Relaxed surfaces of CuBS2 (Pca21)

Miller indices refer to the conventional cell with roughly a = 5.7 Å, b = 7.0 Å, c = 11.2 Å. A slab's termination, or an adsorbate's site, needn't be the most stable one. Unless it was free, the lattice is the bulk crystal's, which may come from another functional.

A (010) slab (16 B, 16 Cu and 32 S atoms), relaxed in r2SCAN:
64
Lattice="5.7365 0 0 0 11.1942 0 0 0 26.7539" pbc="T T F"
S 1.085 0.484 6.778
S 1.783 6.081 6.778
S 3.622 3.687 7.445
S 4.982 9.284 7.445
Cu 1.71 2.448 7.526
Cu 1.159 8.045 7.526
B 3.161 5.497 7.751
B 5.444 11.094 7.751
Cu 2.096 0.078 8.803
S 4.252 0.88 8.824
Cu 0.773 5.675 8.803
S 4.353 6.477 8.824
B 4.39 2.845 9.008
B 4.215 8.442 9.008
S 0.509 3.405 9.165
S 2.36 9.002 9.165
S 3.373 3.393 10.588
S 5.232 8.99 10.588
Cu 5.089 0.035 10.747
B 1.514 2.845 10.739
Cu 3.516 5.632 10.747
B 1.355 8.442 10.739
S 1.43 0.895 10.885
S 1.438 6.492 10.885
S 0.766 3.672 12.315
S 2.102 9.269 12.315
B 2.137 0.041 12.482
Cu 4.4 2.793 12.5
B 0.731 5.638 12.482
Cu 4.205 8.39 12.5
S 4.02 0.583 12.685
S 4.585 6.18 12.685
S 1.151 0.583 14.069
S 1.717 6.18 14.069
B 5.005 0.041 14.272
Cu 1.532 2.793 14.254
B 3.6 5.638 14.272
Cu 1.336 8.39 14.254
S 3.634 3.672 14.439
S 4.971 9.269 14.439
S 4.298 0.895 15.869
S 4.306 6.492 15.869
Cu 2.221 0.035 16.007
B 4.382 2.845 16.015
Cu 0.648 5.632 16.007
B 4.223 8.442 16.015
S 0.504 3.393 16.166
S 2.364 8.99 16.166
S 3.377 3.405 17.589
S 5.228 9.002 17.589
B 1.522 2.845 17.746
B 1.346 8.442 17.746
S 1.384 0.88 17.93
S 1.484 6.477 17.93
Cu 4.964 0.078 17.951
Cu 3.641 5.675 17.951
B 0.293 5.497 19.003
B 2.576 11.094 19.003
Cu 4.578 2.448 19.228
Cu 4.027 8.045 19.228
S 0.754 3.687 19.309
S 2.114 9.284 19.309
S 3.953 0.484 19.976
S 4.651 6.081 19.976
